Relaxed crystal structures

Zn2HfO4 (Fd-3m), relaxed in r2SCAN:
{"group": "Fd-3m", "origin": 2, "cell": {"a": 8.659}, "sites": [["Zn", "16c", 0, 0, 0], ["Hf", "8b", 0.375, 0.375, 0.375], ["O", "32e", 0.2441, 0.2441, 0.2441]]}

Zn2HfO4 (R-3m), relaxed in r2SCAN:
{"group": "R-3m", "cell": {"a": 3.391, "c": 24.303}, "sites": [["Hf", "3a", 0, 0, 0], ["Zn", "6c", 0, 0, 0.2107], ["O", "6c", 0, 0, 0.1184], ["O", "6c", 0, 0, 0.2993]]}

Zn2HfO4 (Pc), relaxed in r2SCAN:
{"group": "Pc", "cell": {"a": 22.869, "b": 5.394, "c": 5.229, "beta": 92.63}, "sites": [["Hf", "2a", 0.0592, 0.8007, 0.181], ["Hf", "2a", 0.1545, 0.7053, 0.7193], ["Hf", "2a", 0.2745, 0.7943, 0.0841], ["Hf", "2a", 0.3693, 0.6988, 0.6225], ["O", "2a", 0.022, 0.1168, 0.3156], ["O", "2a", 0.093, 0.5159, 0.4392], ["O", "2a", 0.1204, 0.9856, 0.4644], ["O", "2a", 0.1965, 0.397, 0.5805], ["O", "2a", 0.232, 0.102, 0.2231], ["O", "2a", 0.3075, 0.5108, 0.336], ["O", "2a", 0.3356, 0.982, 0.3664], ["O", "2a", 0.4045, 0.386, 0.4966], ["Zn", "2a", 0.4695, 0.1723, 0.5136], ["Zn", "2a", 0.5327, 0.6734, 0.533], ["Zn", "2a", 0.6098, 0.1707, 0.5463], ["Zn", "2a", 0.6793, 0.6714, 0.5631], ["Zn", "2a", 0.7538, 0.1715, 0.5787], ["Zn", "2a", 0.8235, 0.6715, 0.5919], ["Zn", "2a", 0.9, 0.1746, 0.6113], ["Zn", "2a", 0.9667, 0.6829, 0.6253], ["O", "2a", 0.4584, 0.1633, 0.119], ["O", "2a", 0.5386, 0.6683, 0.1585], ["O", "2a", 0.6062, 0.1729, 0.1691], ["O", "2a", 0.6812, 0.6726, 0.1868], ["O", "2a", 0.7514, 0.1725, 0.2015], ["O", "2a", 0.8262, 0.6723, 0.2159], ["O", "2a", 0.8942, 0.1682, 0.2342], ["O", "2a", 0.9735, 0.6606, 0.249]]}

Zn2HfO4 (Cc), relaxed in r2SCAN:
{"group": "Cc", "cell": {"a": 57.965, "b": 5.388, "c": 5.283, "beta": 94.56}, "sites": [["Hf", "4a", 0.0232, 0.802, 0.188], ["Hf", "4a", 0.0608, 0.7039, 0.739], ["Hf", "4a", 0.1084, 0.7992, 0.1171], ["Hf", "4a", 0.1468, 0.6972, 0.6558], ["Hf", "4a", 0.1941, 0.8297, 0.0227], ["O", "4a", 0.0084, 0.1161, 0.3194], ["O", "4a", 0.0366, 0.516, 0.4496], ["O", "4a", 0.0473, 0.9861, 0.4817], ["O", "4a", 0.0781, 0.406, 0.5974], ["O", "4a", 0.0909, 0.0956, 0.258], ["O", "4a", 0.1234, 0.5081, 0.3695], ["O", "4a", 0.1315, 0.9865, 0.4096], ["O", "4a", 0.1667, 0.4275, 0.4983], ["O", "4a", 0.1742, 0.0779, 0.1888], ["O", "4a", 0.2082, 0.1449, 0.8887], ["Zn", "4a", 0.235, 0.6586, 0.3827], ["Zn", "4a", 0.2589, 0.1686, 0.412], ["Zn", "4a", 0.2895, 0.6681, 0.4349], ["Zn", "4a", 0.3168, 0.1702, 0.4622], ["Zn", "4a", 0.3459, 0.67, 0.4872], ["Zn", "4a", 0.3739, 0.1703, 0.5124], ["Zn", "4a", 0.4029, 0.671, 0.5389], ["Zn", "4a", 0.4305, 0.1711, 0.5617], ["Zn", "4a", 0.4605, 0.6743, 0.5922], ["Zn", "4a", 0.4869, 0.1832, 0.617], ["O", "4a", 0.2294, 0.674, -0.0056], ["O", "4a", 0.2615, 0.1718, 0.0419], ["O", "4a", 0.288, 0.6748, 0.0606], ["O", "4a", 0.3175, 0.1731, 0.0893], ["O", "4a", 0.3453, 0.6734, 0.1132], ["O", "4a", 0.3742, 0.1731, 0.1393], ["O", "4a", 0.4022, 0.6722, 0.1649], ["O", "4a", 0.4314, 0.172, 0.1894], ["O", "4a", 0.4582, 0.6677, 0.2175], ["O", "4a", 0.4894, 0.1599, 0.2443]]}

Zn2HfO4 (Pnnm), relaxed in r2SCAN:
{"group": "Pnnm", "cell": {"a": 4.823, "b": 10.887, "c": 3.178}, "sites": [["Hf", "2a", 0, 0, 0], ["Zn", "4g", 0.032, 0.3179, 0], ["O", "4g", 0.7345, 0.4371, 0], ["O", "4g", 0.7776, 0.1701, 0]]}

Zn2HfO4 (Pbcn), relaxed in r2SCAN:
{"group": "Pbcn", "cell": {"a": 10.828, "b": 5.74, "c": 5.406}, "sites": [["Hf", "4c", 0, 0.8524, 0.25], ["Zn", "8d", 0.8075, 0.3401, 0.2274], ["O", "8d", 0.91, 0.1298, 0.418], ["O", "8d", 0.8433, 0.6554, 0.3639]]}

Zn2HfO4 (Pmn21), relaxed in r2SCAN:
{"group": "Pmn2_1", "cell": {"a": 3.206, "b": 56.129, "c": 4.712}, "sites": [["Hf", "2a", 0, 0.022, -0.0078], ["Hf", "2a", 0, 0.934, -0.008], ["Hf", "2a", 0, 0.1099, -0.007], ["Hf", "2a", 0, 0.8461, -0.009], ["Hf", "2a", 0, 0.1977, 0], ["O", "2a", 0, 0.9615, 0.6947], ["O", "2a", 0, 0.9946, 0.29], ["O", "2a", 0, 0.0824, 0.2882], ["O", "2a", 0, 0.0494, 0.6948], ["O", "2a", 0, 0.874, 0.6994], ["O", "2a", 0, 0.9065, 0.2879], ["O", "2a", 0, 0.1689, 0.2734], ["O", "2a", 0, 0.1379, 0.7002], ["O", "2a", 0, 0.789, 0.7181], ["O", "2a", 0, 0.8169, 0.2666], ["Zn", "2a", 0, 0.7664, 0.0249], ["Zn", "2a", 0, 0.2601, 0.0262], ["Zn", "2a", 0, 0.7106, 0.0276], ["Zn", "2a", 0, 0.3169, 0.0264], ["Zn", "2a", 0, 0.6546, 0.027], ["Zn", "2a", 0, 0.3733, 0.0265], ["Zn", "2a", 0, 0.5984, 0.0267], ["Zn", "2a", 0, 0.4296, 0.0266], ["Zn", "2a", 0, 0.5422, 0.0266], ["Zn", "2a", 0, 0.4859, 0.0266], ["O", "2a", 0, 0.2312, 0.7694], ["O", "2a", 0, 0.7382, 0.7714], ["O", "2a", 0, 0.2885, 0.7747], ["O", "2a", 0, 0.6826, 0.7731], ["O", "2a", 0, 0.3451, 0.7739], ["O", "2a", 0, 0.6265, 0.7733], ["O", "2a", 0, 0.4015, 0.7736], ["O", "2a", 0, 0.5703, 0.7734], ["O", "2a", 0, 0.4578, 0.7734], ["O", "2a", 0, 0.5141, 0.7734]]}

Zn2HfO4 (Pbca), relaxed in r2SCAN:
{"group": "Pbca", "cell": {"a": 11.066, "b": 5.376, "c": 5.335}, "sites": [["Hf", "4a", 0, 0, 0], ["Zn", "8c", 0.1735, 0.0261, 0.5316], ["O", "8c", 0.0537, 0.8355, 0.3317], ["O", "8c", 0.1749, 0.1214, 0.9031]]}

Zn2HfO4 (Cc), relaxed in r2SCAN:
{"group": "Cc", "cell": {"a": 56.237, "b": 5.718, "c": 5.252, "beta": 91.12}, "sites": [["Hf", "4a", 0, 0.8315, 0.25], ["Hf", "4a", 0.0434, 0.3233, 0.2679], ["Hf", "4a", 0.087, 0.8238, 0.2779], ["Hf", "4a", 0.1307, 0.3228, 0.288], ["Hf", "4a", 0.1739, 0.8307, 0.3017], ["O", "4a", 0.9833, 0.1155, 0.4134], ["O", "4a", 0.0203, 0.1049, 0.0846], ["O", "4a", 0.0229, 0.5984, 0.0839], ["O", "4a", 0.0629, 0.6081, 0.4431], ["O", "4a", 0.0674, 0.1088, 0.4463], ["O", "4a", 0.1064, 0.1099, 0.1109], ["O", "4a", 0.1112, 0.6088, 0.1136], ["O", "4a", 0.1515, 0.594, 0.4763], ["O", "4a", 0.1532, 0.0989, 0.4717], ["O", "4a", 0.1904, 0.1055, 0.1422], ["Zn", "4a", 0.2136, 0.6579, 0.659], ["Zn", "4a", 0.2371, 0.1614, 0.6662], ["Zn", "4a", 0.268, 0.662, 0.6707], ["Zn", "4a", 0.2948, 0.1643, 0.6789], ["Zn", "4a", 0.324, 0.6642, 0.6846], ["Zn", "4a", 0.3516, 0.1642, 0.691], ["Zn", "4a", 0.3808, 0.6642, 0.6983], ["Zn", "4a", 0.4077, 0.1627, 0.7031], ["Zn", "4a", 0.4383, 0.6632, 0.7152], ["Zn", "4a", 0.4637, 0.1687, 0.7267], ["O", "4a", 0.208, 0.6558, 0.2577], ["O", "4a", 0.2403, 0.1618, 0.2913], ["O", "4a", 0.2661, 0.6648, 0.2925], ["O", "4a", 0.2958, 0.1629, 0.301], ["O", "4a", 0.3232, 0.6633, 0.3062], ["O", "4a", 0.3522, 0.1633, 0.3128], ["O", "4a", 0.3797, 0.6629, 0.3201], ["O", "4a", 0.4093, 0.1644, 0.3255], ["O", "4a", 0.4351, 0.6624, 0.3374], ["O", "4a", 0.4677, 0.1551, 0.3527]]}

Zn2HfO4 (C2/m), relaxed in r2SCAN:
{"group": "C2/m", "cell": {"a": 17.317, "b": 3.312, "c": 5.704, "beta": 93.88}, "sites": [["Zn", "4i", 0.0669, 0, 0.3574], ["Zn", "4i", 0.412, 0, 0.1556], ["Hf", "4i", 0.2758, 0, 0.7492], ["O", "4i", 0.0494, 0, 0.7048], ["O", "4i", 0.193, 0, 0.4533], ["O", "4i", 0.2923, 0, 0.1266], ["O", "4i", 0.3986, 0, 0.8066]]}
